Relaxed crystal structures

HfTc2O6 (C2/m), relaxed in r2SCAN:
{"group": "C2/m", "cell": {"a": 5.169, "b": 8.354, "c": 4.713, "beta": 91.89}, "sites": [["Hf", "2a", 0, 0, 0], ["Tc", "4h", 0, 0.3493, 0.5], ["O", "4i", 0.3334, 0, 0.7621], ["O", "8j", 0.166, 0.1707, 0.2733]]}

GeTc2O6 (P-31m), relaxed in r2SCAN:
{"group": "P-31m", "cell": {"a": 4.759, "c": 4.538}, "sites": [["Ge", "1a", 0, 0, 0], ["Tc", "2d", "1/3", "2/3", 0.5], ["O", "6k", 0.321, 0, 0.241]]}
